Relaxed surfaces of KB2CdPt4 (I-42m)

Miller indices refer to the conventional cell with roughly a = 5.4 Å, c = 10.6 Å. A slab's termination, or an adsorbate's site, needn't be the most stable one. Unless it was free, the lattice is the bulk crystal's, which may come from another functional.

A (112) slab (8 B, 4 Cd, 4 K and 16 Pt atoms), relaxed in r2SCAN with the first 16 atoms held:
32
Lattice="6.5506 0 0 0 7.7794 0 0 0 26.7741" pbc="T T F"
Pt 3.812 3.89 10.91
K 0 0 11.292
B 3.275 1.945 11.292
Cd 0 3.89 11.292
B 3.275 5.835 11.292
Pt 3.069 0 11.917
Pt 1.955 2.571 12.735
Pt 1.955 5.208 12.735
Pt 1.503 0 14.039
Cd 4.241 0 14.421
B 0.966 1.945 14.421
K 4.241 3.89 14.421
B 0.966 5.835 14.421
Pt 0.759 3.89 15.047
Pt 6.196 1.319 15.864
Pt 6.196 6.461 15.864
K 2.078 3.89 7.905
Pt 6.251 0 7.98
Cd 2.26 0 8.292
B 5.741 1.955 8.327
B 5.741 5.825 8.327
Pt 5.4 3.89 8.819
Pt 4.25 1.338 9.574
Pt 4.25 6.441 9.574
Pt 5.753 3.89 17.149
B 5.041 1.968 17.42
B 5.041 5.811 17.42
Cd 1.847 3.89 17.562
Pt 4.553 0 17.85
K 1.288 0 18.593
Pt 3.774 2.508 18.785
Pt 3.774 5.272 18.785

A (213) slab (24 B, 12 Cd, 12 K and 48 Pt atoms), relaxed in r2SCAN with the first 36 atoms held:
96
Lattice="12.3004 0 0 -2.4601 12.8681 0 0 0 27.696" pbc="T T F"
K 2.46 2.822 11.811
K 1.23 9.256 11.811
Pt 8.589 6.321 11.855
Pt 7.359 12.755 11.855
B 3.69 6.392 12.314
B 2.46 12.826 12.314
Pt 1.647 6.211 12.415
Pt 5.733 6.235 12.449
Pt 0.417 12.645 12.415
Pt 4.503 12.67 12.449
Pt 0.021 0.365 12.538
Pt -1.209 6.799 12.538
Cd 6.15 3.527 12.818
Cd 4.92 9.961 12.818
B 8.61 0.663 13.322
B 7.38 7.097 13.322
K 9.84 4.233 13.826
K 8.61 10.667 13.826
Pt 4.899 1.297 13.87
Pt 3.669 7.731 13.87
B 0 1.368 14.33
B -1.23 7.803 14.33
Pt 10.257 1.188 14.43
Pt 9.027 7.622 14.43
Pt 2.043 1.212 14.464
Pt 0.813 7.646 14.464
Pt 7.401 1.776 14.553
Pt 6.171 8.21 14.553
Cd 1.23 4.938 14.833
Cd 0 11.372 14.833
B 3.69 2.074 15.337
B 2.46 8.508 15.337
K 4.92 5.644 15.841
K 3.69 12.078 15.841
Pt -0.021 2.708 15.886
Pt -1.251 9.142 15.886
K 0.987 0.488 7.387
K 8.029 0.198 8.064
B 1.223 3.452 8.316
Pt 3.221 3.32 8.506
Pt 11.57 3.438 8.456
B 0.176 10.038 8.47
Pt 6.155 2.899 8.589
Pt 2.171 9.78 8.591
Pt -1.754 9.98 8.616
Cd 2.134 7.211 8.855
Cd 4.308 0.927 8.959
Pt 8.811 3.3 9.169
Pt 7.914 9.811 9.232
K 5.601 7.744 9.27
B 4.923 4.157 9.44
B 3.847 10.464 9.475
Pt 0.161 11.675 9.723
Pt 1.192 4.931 9.765
Cd 9.843 7.885 10.073
Pt 10.676 5.133 10.236
Pt 9.505 11.801 10.154
Cd 10.89 1.708 10.285
B 8.633 4.823 10.423
B 7.455 11.308 10.414
Pt 6.61 4.802 10.489
Pt 3.692 5.394 10.519
Pt 5.43 11.127 10.471
Pt 2.665 11.793 10.531
B 0.035 5.807 11.234
B -1.152 12.4 11.155
B 7.434 2.759 16.335
B 6.221 9.224 16.324
Pt 9.468 2.622 16.494
Pt 8.257 9.099 16.478
Pt 5.317 2.622 16.59
Pt 2.495 3.199 16.596
Pt 4.112 9.068 16.588
Pt 1.218 9.553 16.598
Cd 9.708 0.013 16.831
Cd 8.19 6.471 16.751
B 11.044 3.745 17.171
B 9.871 10.192 17.218
Pt 2.254 7.027 17.277
Cd 3.365 0.757 17.629
Pt 0.426 4.879 17.585
B 2.492 5.021 17.589
Cd -0.697 7.244 17.717
Pt -0.771 11.44 17.651
Pt 7.331 4.135 17.786
Pt 6.115 10.599 17.793
B 1.177 11.078 17.915
Pt 9.892 5.012 18.116
B 4.14 10.418 18.147
B 5.346 3.995 18.176
Pt 8.682 11.272 18.304
Pt 4.033 5.249 18.814
K 0.134 1.54 18.98
Pt 2.762 11.524 18.954
K 7.355 1.21 19.254
K 6.08 7.744 19.348

A (310) slab (24 B, 12 Cd, 12 K and 48 Pt atoms), relaxed in r2SCAN with the first 36 atoms held:
96
Lattice="10.5414 0 0 0 17.3953 0 0 0 25.9972" pbc="T T F"
B 2.635 0.87 11.259
B 7.906 0.87 11.259
B 2.635 9.567 11.259
B 7.906 9.567 11.259
Pt 7.701 5.779 11.539
Pt 2.43 14.476 11.539
Pt 8.111 2.889 11.569
Pt 2.841 11.587 11.569
K 0 6.958 12.129
Cd 5.271 6.958 12.129
Cd 0 15.656 12.129
K 5.271 15.656 12.129
Pt 2.841 2.329 12.689
Pt 7.701 8.138 12.719
Pt 8.111 11.027 12.689
Pt 2.43 16.835 12.719
B 2.635 4.349 12.999
B 7.906 4.349 12.999
B 2.635 13.046 12.999
B 7.906 13.046 12.999
Pt 7.701 0.56 13.279
Pt 2.841 6.368 13.308
Pt 2.43 9.258 13.279
Pt 8.111 15.066 13.308
K 0 1.74 13.868
Cd 5.271 1.74 13.868
Cd 0 10.437 13.868
K 5.271 10.437 13.868
Pt 8.111 5.808 14.428
Pt 2.841 14.506 14.428
Pt 7.701 2.919 14.458
Pt 2.43 11.617 14.458
B 2.635 7.828 14.738
B 7.906 7.828 14.738
B 2.635 16.526 14.738
B 7.906 16.526 14.738
Pt 1.091 5.281 7.954
K 10.362 0.202 8.39
Pt 7.065 13.281 8.445
Pt 6.953 16.311 8.411
Pt 1.699 7.792 8.545
K 4.997 8.93 8.516
Pt 9.178 4.634 8.639
Cd 4.781 0.575 8.711
Cd 10.02 9.391 8.836
B 2.132 4.045 8.999
K 5.44 4.299 9.203
Pt 2.92 12.847 9.268
Pt 7.385 1.33 9.383
Pt 2.032 10.225 9.411
B 8.179 3.173 9.483
B 2.239 6.132 9.507
K 10.356 12.956 9.516
B 2.758 14.769 9.49
Pt 2.595 2.134 9.6
B 8.231 6.022 9.624
B 7.516 14.834 9.59
Pt 7.743 10.854 9.749
Pt 7.953 8.031 9.827
Pt 2.668 16.756 9.832
Cd 5.283 12.081 10.257
Cd 0.157 3.308 10.604
Pt 2.663 4.65 10.922
Pt 2.899 7.54 10.97
Pt 8.148 16.234 10.97
Pt 7.611 13.296 11.055
Pt 2.339 4.099 14.942
Pt 2.877 1.161 15.027
Pt 8.168 9.856 15.029
Pt 7.929 12.744 15.075
Cd 5.431 14.097 15.383
Cd 0.013 5.317 15.745
Pt 7.938 0.64 16.166
Pt 2.475 6.541 16.248
Pt 2.689 9.366 16.169
B 2.243 2.562 16.406
B 2.968 11.376 16.371
Pt 7.86 15.264 16.4
B 8.029 2.627 16.507
K 5.088 4.438 16.48
B 7.511 11.266 16.494
B 2.915 14.224 16.514
Pt 7.309 7.173 16.588
Pt 2.116 16.065 16.615
Pt 8.192 4.549 16.729
K 0.172 13.101 16.782
B 7.404 13.349 16.998
Cd 4.754 8.004 17.157
Cd 10.051 16.82 17.285
Pt 3.919 12.763 17.353
K 10.274 8.47 17.478
Pt 6.973 9.606 17.457
Pt 1.681 1.085 17.585
Pt 1.799 4.114 17.554
K 5.09 17.191 17.61
Pt 6.367 12.116 18.052

A (001) slab (6 B, 3 Cd, 3 K and 12 Pt atoms), relaxed in r2SCAN with the first 8 atoms held:
24
Lattice="5.5009 0 0 0 5.5009 0 0 0 28.942" pbc="T T F"
Cd 0 0 13.051
K 2.75 2.75 13.051
Pt 4.568 0.932 15.481
Pt 0.932 4.568 15.481
B 2.75 0 15.686
B 0 2.75 15.686
Pt 1.818 1.818 15.891
Pt 3.683 3.683 15.891
K 0 0 7.604
Cd 2.75 2.75 7.784
Pt 3.683 1.818 10.244
Pt 1.818 3.683 10.244
B 2.75 0 10.425
B 0 2.75 10.425
Pt 0.93 0.93 10.588
Pt 4.571 4.571 10.588
K 0 0 18.278
Cd 2.75 2.75 18.362
Pt 3.68 1.821 20.754
Pt 1.821 3.68 20.754
B 2.75 0 20.898
B 0 2.75 20.898
Pt 0.924 0.924 20.991
Pt 4.577 4.577 20.991

A (211) slab (20 B, 10 Cd, 10 K and 40 Pt atoms), relaxed in r2SCAN with the first 26 atoms held:
80
Lattice="10.17 0 0 0.4876 13.0921 0 0 0 27.5385" pbc="T T F"
Pt 1.024 5.344 11.733
Pt 1.268 11.89 11.733
K 1.488 2.256 11.972
K 1.732 8.802 11.972
B 8.06 3.356 12.571
B 8.304 9.902 12.571
Cd 4.463 4.456 13.17
Cd 4.707 11.002 13.17
Pt 4.714 1.707 13.317
Pt 4.958 8.253 13.317
Pt 9.415 4.296 13.795
B 0.866 5.557 13.769
Pt 2.699 6.479 13.836
Pt 9.659 10.842 13.795
B 1.11 12.103 13.769
Pt 2.943 13.025 13.836
Pt 6.731 3.199 14.129
Pt 6.975 9.745 14.129
K 7.195 0.111 14.368
K 7.438 6.657 14.368
B 3.597 1.211 14.967
B 3.841 7.757 14.967
Cd 10.17 2.311 15.566
Cd 10.414 8.857 15.566
Pt 0.495 6.108 15.712
Pt 0.738 12.654 15.712
Pt 8.884 8.383 8.165
Cd 3.16 9.052 8.337
Cd 2.873 2.189 8.471
Pt 3.224 6.334 8.629
Pt 3.649 12.592 8.664
K 6.629 11.191 8.842
Pt 1.268 4.201 9.024
Pt 1.385 10.852 9.009
Pt 8.035 2.115 9.114
B 9.741 3.085 9.084
B 9.806 9.82 9.11
K 5.927 4.575 9.312
B 7.352 8.264 9.34
Pt 5.288 1.174 9.36
Pt 5.385 7.771 9.362
Cd 9.588 6.299 9.629
B 2.362 5.55 10.205
B 2.578 12.053 10.198
Cd 8.713 0.116 10.757
Pt 9.173 3.886 10.916
Pt 9.357 10.505 10.923
B 5.097 1.086 11.346
Pt 7.065 8.86 11.27
Pt 6.867 2.12 11.449
B 5.267 7.782 11.365
Pt 3.992 12.934 11.444
Pt 3.744 6.431 11.456
B 6.589 3.494 16.121
Pt 5.133 8.829 16.139
Pt 8.448 4.318 16.207
B 6.837 9.995 16.205
Pt 8.683 10.831 16.223
Pt 4.819 2.336 16.27
Pt 2.264 1.118 16.517
Pt 2.49 7.655 16.531
K 2.881 11.122 17.184
B 9.431 5.778 17.289
B 9.648 12.349 17.273
K 2.45 4.516 17.765
Pt 6.105 4.156 17.954
Pt 6.166 10.628 17.981
Cd 5.766 6.859 18.052
Cd 5.193 0.206 18.175
B 4.72 2.76 18.309
Pt 0.278 0.434 18.425
B 2.103 1.327 18.509
Pt 0.518 6.962 18.491
Pt 4.045 8.783 18.548
B 2.279 7.935 18.589
Pt 8.212 12.376 18.572
Pt 8.116 5.805 18.718
K 8.432 2.577 19.544
K 8.841 9.309 19.459
Pt 3.566 1.939 19.639

A (110) slab (6 B, 3 Cd, 3 K and 12 Pt atoms), relaxed in r2SCAN:
24
Lattice="6.5506 0 0 -1.9312 6.2594 0 0 0 27.2291" pbc="T T F"
Pt -0.101 4.1 8.123
B 0.698 5.563 9.009
K 6.385 0.226 9.212
Cd 2.25 3.276 9.256
Pt 3.377 0.881 9.894
Pt 4.899 2.998 9.877
Pt 0.47 4.76 10.987
B -0.727 3.178 11.646
B 3.558 0.067 11.74
Pt 4.923 1.461 12.32
K 2.576 3.085 13.615
Pt -0.476 3.745 13.615
Pt 1.081 5.845 13.615
Cd -1.652 6.225 13.615
Pt 4.923 1.461 14.909
B 3.558 0.067 15.489
B -0.727 3.178 15.583
Pt 0.47 4.76 16.242
Pt 3.377 0.881 17.335
Pt 4.899 2.998 17.352
K 6.385 0.226 18.018
Cd 2.25 3.276 17.973
B 0.698 5.563 18.22
Pt -0.101 4.1 19.106

A (114) slab (10 B, 5 Cd, 5 K and 20 Pt atoms), relaxed in r2SCAN with the first 14 atoms held:
40
Lattice="7.7794 0 0 3.8897 9.3968 0 0 0 26.2988" pbc="T T F"
Pt 7.779 2.421 11.574
Pt 2.571 1.099 11.974
Pt 5.208 1.099 11.974
Cd 3.89 5.913 12.144
K 7.779 5.913 12.144
Pt 7.779 0.238 13.053
B 5.835 9.001 13.234
B 9.724 9.001 13.234
Pt 7.779 8.598 13.756
Pt 5.208 7.276 14.155
Pt 10.35 7.276 14.155
K 3.89 2.692 14.325
Cd 7.779 2.692 14.325
Pt 7.779 6.414 15.235
K 3.89 2.989 7.55
Cd 7.779 2.944 7.662
Pt 7.779 6.739 8.95
B 5.829 6.134 9.121
B 9.73 6.134 9.121
Pt 3.89 5.649 9.446
Pt 6.454 4.29 9.715
Pt 9.105 4.29 9.715
K 3.89 8.982 9.68
Cd 7.779 9.024 10.118
Pt 3.89 3.403 10.8
B 1.934 2.817 11.019
B 5.845 2.817 11.019
B 5.83 5.794 15.42
B 9.729 5.794 15.42
Pt 3.89 5.306 15.813
Pt 6.478 4.085 16.292
Pt 9.081 4.085 16.292
Cd 7.779 8.836 16.443
B 1.987 2.449 17.3
B 5.792 2.449 17.3
Pt 3.89 3.217 17.307
Pt 7.779 1.777 17.374
K 3.89 7.896 17.578
Pt 2.473 0.816 18.239
Pt 5.307 0.816 18.239

A (312) slab (14 B, 7 Cd, 7 K and 28 Pt atoms), relaxed in r2SCAN with the first 24 atoms held:
56
Lattice="6.5506 0 0 -2.6882 14.7391 0 0 0 27.353" pbc="T T F"
B 0.966 1.632 11.314
K 1.931 5.317 11.314
B 2.897 9.001 11.314
Cd 3.862 12.686 11.314
Pt 0.05 13.011 11.515
Pt 1.907 10.764 11.672
Pt 1.172 0.074 12.635
Pt -0.024 2.734 12.736
K 4.241 0.605 12.965
B 5.206 4.29 12.965
Cd -0.379 7.975 12.965
B 0.587 11.66 12.965
Pt 2.36 8.299 13.167
Pt 4.217 6.053 13.324
Pt 0.794 10.102 14.287
Pt -0.403 12.762 14.388
Cd 1.931 3.264 14.617
B 2.897 6.948 14.617
K 3.862 10.633 14.617
B -1.723 14.318 14.617
Pt 4.669 3.588 14.819
Pt -0.024 1.342 14.976
Pt 3.103 5.39 15.939
Pt 1.907 8.05 16.039
Pt 2.13 2.375 7.913
K 6.131 0.066 8.062
B 0.947 3.874 8.128
Cd 1.697 7.333 8.095
Pt -0.171 5.517 8.325
Pt 4.391 7.528 8.369
Pt 2.768 9.516 9.37
K -0.592 10.103 9.534
Pt 1.892 12.222 9.513
Cd 4.202 2.694 9.55
B 5.034 6.258 9.703
B 0.766 13.815 9.733
Pt 2.341 0.717 9.946
Pt 0.315 2.93 9.873
Pt 5.34 4.717 10.984
Pt 4.226 7.474 11.163
B 5.003 2.115 16.161
B 0.552 9.684 16.234
Cd 1.489 13.201 16.398
Pt -2.417 13.618 16.486
Pt -0.458 11.425 16.589
K -0.22 5.054 17.167
Pt 5.12 0.711 17.47
Pt 3.767 3.122 17.547
B -2.078 12.047 17.672
B 2.875 4.898 17.882
Cd 3.977 7.843 17.908
Pt -0.037 8.763 17.892
B 1.411 7.42 17.972
K 1.79 0.795 18.569
Pt 4.596 10.405 18.675
Pt 2.172 6.129 19.214

A (301) slab (24 B, 12 Cd, 12 K and 48 Pt atoms), relaxed in r2SCAN with the first 34 atoms held:
96
Lattice="5.5009 0 0 0 32.099 0 0 0 26.399" pbc="T T F"
K 2.75 4.721 11.393
K 0 20.771 11.393
Pt 1.818 1.763 11.825
B 0 7.318 11.845
Pt 3.683 12.468 11.794
Pt 4.568 17.812 11.825
B 2.75 23.367 11.845
Pt 0.932 28.517 11.794
Cd 2.75 9.914 12.296
Cd 0 25.964 12.296
B 0 12.51 12.748
B 2.75 28.56 12.748
Pt 4.568 2.016 12.768
Pt 3.683 7.36 12.798
Pt 1.818 18.065 12.768
Pt 0.932 23.41 12.798
K 2.75 15.107 13.2
K 0 31.156 13.2
Pt 0.932 6.804 13.601
Pt 1.818 12.148 13.631
Pt 3.683 22.853 13.601
Pt 4.568 28.198 13.631
B 2.75 1.654 13.651
B 0 17.703 13.651
Cd 0 4.25 14.103
Cd 2.75 20.299 14.103
Pt 0.932 1.696 14.605
B 2.75 6.846 14.554
Pt 4.568 12.401 14.574
Pt 3.683 17.746 14.605
B 0 22.896 14.554
Pt 1.818 28.451 14.574
K 0 9.443 15.006
K 2.75 25.492 15.006
K 0.949 0.409 7.662
Cd 4.39 4.866 8.334
Cd 1.605 20.881 8.331
B 2.375 3.761 8.703
Pt 1.559 5.635 8.71
Pt 4.439 30.163 8.677
B 5.103 19.771 8.77
Pt 4.273 21.632 8.75
Pt 3.308 18.947 9.226
Pt 0.611 3.017 9.33
B 2.942 6.919 9.344
Pt 1.77 14.85 9.266
Cd 4.199 16.394 9.296
Pt 1.802 29.723 9.311
B 0.173 22.919 9.354
K 5.298 10.307 9.452
Pt 4.646 13.871 9.533
K 2.67 26.358 9.491
Pt 3.462 2.422 9.776
Pt 0.666 18.392 9.765
Pt 4.859 7.045 9.917
Pt 2.093 23.062 9.92
B 0.043 29.345 10.109
B 2.829 13.49 10.195
Cd 3.096 31.855 10.416
B 5.389 2.101 10.95
Pt 1.904 7.653 10.936
Pt 4.649 23.691 10.939
Pt 0.975 12.894 11.035
B 2.614 18.252 10.958
Pt 3.679 29.145 11.068
Pt 0.929 17.119 15.331
Pt 3.726 1.27 15.364
B 2.638 12.063 15.449
B 5.364 28.011 15.441
Pt 4.654 6.511 15.463
Pt 1.899 22.572 15.46
Cd 0.345 14.408 15.983
B 0.079 0.674 16.204
B 2.793 16.918 16.29
Pt 2.109 7.119 16.482
Pt 4.843 23.201 16.479
Pt 0.711 11.742 16.623
Pt 3.417 27.871 16.634
Pt 1.896 0.293 16.866
K 2.548 3.858 16.947
K 5.42 19.905 16.908
B 2.923 23.344 17.045
B 0.192 7.245 17.055
Pt 3.361 11.147 17.069
Pt 4.553 16.54 17.088
Cd 1.448 29.869 17.103
Pt 4.52 31.414 17.133
Pt 0.558 27.316 17.173
Pt 1.522 24.631 17.649
B 2.352 26.492 17.629
Pt 4.31 8.529 17.689
B 5.125 10.403 17.696
Pt 1.688 16.101 17.722
Cd 1.64 9.298 18.065
Cd 4.355 25.383 18.068
K 3.699 13.755 18.737

A (105) slab (24 B, 12 Cd, 12 K and 48 Pt atoms), relaxed in r2SCAN with the first 34 atoms held:
96
Lattice="11.0018 0 0 -2.7504 14.7276 0 0 0 27.3718" pbc="T T F"
K 2.75 4.455 11.717
K 8.251 4.455 11.717
Pt 1.818 11.478 12.067
Pt 7.319 11.478 12.067
B 0 10.534 12.209
B 5.501 10.534 12.209
Cd 0 1.886 12.702
Cd 5.501 1.886 12.702
Pt 0.932 8.763 12.668
Pt 6.433 8.763 12.668
Pt -1.818 9.737 12.735
Pt 3.683 9.737 12.735
B 2.75 7.966 13.194
B 8.251 7.966 13.194
Pt -0.932 7.022 13.336
Pt 4.568 7.022 13.336
K 0 14.046 13.686
K 5.501 14.046 13.686
Pt 1.818 6.342 14.036
Pt 7.319 6.342 14.036
B 0 5.398 14.178
B 5.501 5.398 14.178
Pt 0.932 3.627 14.637
Pt 6.433 3.627 14.637
Pt 3.683 4.6 14.703
Pt 9.184 4.6 14.703
Cd 2.75 11.477 14.67
Cd 8.251 11.477 14.67
B 2.75 2.829 15.162
B 8.251 2.829 15.162
Pt 4.568 1.885 15.304
Pt 10.069 1.885 15.304
K 0 8.909 15.655
K 5.501 8.909 15.655
K 10.809 0.998 7.201
Pt -1.156 6.933 8.37
Pt 4.359 6.933 8.377
B 2.706 6 8.633
B 8.187 6.002 8.605
Cd -0.767 12.921 8.745
Cd 4.705 12.961 8.748
Pt 3.658 4.204 8.754
Pt 9.164 4.215 8.768
Pt 6.353 5.344 8.862
Pt 0.858 5.368 8.87
B 0.001 3.5 9.248
B 5.498 3.452 9.181
Pt 1.796 2.599 9.473
Pt 7.303 2.602 9.484
K 2.595 9.525 9.501
K 8.076 9.541 9.491
Pt 4.546 1.846 10.053
Pt 10.039 1.879 10.101
B 2.728 0.965 10.315
B 8.219 0.978 10.34
Pt 0.894 0.124 10.656
Pt 6.395 0.129 10.689
Cd 0.048 7.126 10.753
Cd 5.569 7.102 10.759
Pt 0.906 13.917 10.788
Pt 6.406 13.918 10.758
B 2.728 13.132 11.293
B 8.224 13.125 11.268
Pt -0.953 12.175 11.449
Pt 4.551 12.175 11.443
Pt 1.797 1.188 15.923
Pt 7.301 1.189 15.929
B -0.027 0.239 16.104
B 5.479 0.231 16.078
Cd 8.3 6.243 16.617
Cd 2.819 6.257 16.615
Pt 0.906 14.174 16.585
Pt 6.406 14.173 16.613
Pt -1.857 13.241 16.717
Pt 3.644 13.234 16.683
B 5.468 12.385 17.031
B -0.023 12.399 17.058
Pt 1.796 11.517 17.319
Pt 7.289 11.485 17.271
K -0.166 3.832 17.875
K 5.336 3.829 17.877
Pt -0.954 10.765 17.899
Pt 4.552 10.761 17.887
B 8.252 9.864 18.124
B 2.747 9.911 18.19
Pt 3.603 8.019 18.509
Pt 9.109 7.997 18.502
Cd 1.984 0.442 18.627
Cd 7.456 0.404 18.624
Pt 6.413 9.15 18.605
Pt 0.908 9.158 18.617
B -0.046 7.362 18.738
B 5.436 7.362 18.767
Pt 1.608 6.43 18.995
Pt 7.096 6.432 19.002
K 8.055 12.366 20.171

A (321) slab (14 B, 7 Cd, 7 K and 28 Pt atoms), relaxed in r2SCAN with the first 21 atoms held:
56
Lattice="6.5506 0 0 1.5526 16.1248 0 0 0 25.9786" pbc="T T F"
B 5.206 5.605 11.177
Pt 6.526 4.054 11.437
Cd 1.553 15.186 11.555
Pt 4.291 15.557 11.647
B 2.897 8.643 11.932
Pt 1.172 1.492 12.159
K 4.241 2.099 12.31
Pt 6.148 13.468 12.486
B 7.138 11.68 12.687
Pt 1.907 10.129 12.947
Cd 1.931 5.136 13.065
Pt 4.669 5.507 13.157
B 4.828 14.717 13.442
Pt 3.103 7.566 13.669
K 6.172 8.174 13.82
Pt 6.526 3.418 13.996
B 0.966 1.63 14.197
Pt 2.286 0.078 14.457
Cd 3.862 11.211 14.575
Pt 6.601 11.582 14.667
B 5.206 4.667 14.952
K 7.729 16.062 7.844
B 2.617 9.451 8.117
Pt 1.232 10.941 8.053
Pt 3.913 8.038 8.465
Cd 3.941 3.033 8.55
Pt 6.667 3.218 8.765
B 6.92 12.604 8.938
Pt 5.022 5.439 9.172
K 1.611 6.038 9.188
Pt 2.23 1.253 9.421
Cd 6.029 9.159 9.668
B 4.955 15.747 9.695
Pt 6.141 14.142 9.944
Pt 2.181 9.355 10.165
K 3.709 12.198 10.297
B 0.829 2.461 10.409
Pt 7.155 11.501 10.663
Pt 4.178 7.362 10.958
Pt 4.992 13.64 15.16
Pt 1.918 9.53 15.469
B 2.688 7.632 15.67
Pt 3.92 5.981 15.915
Pt 0.728 1.626 16.18
B 6.874 10.469 16.351
K 1.64 14.003 16.405
B 2.198 0.27 16.5
Pt 5.669 3.763 16.663
B 4.864 13.753 17.15
Pt 5.439 11.792 17.202
Cd 4.891 1.267 17.445
Cd 6.056 6.478 17.392
Pt 1.988 7.496 17.468
Pt 6.443 9.227 17.748
K 2.331 3.989 17.834
Pt 4.602 15.509 17.988
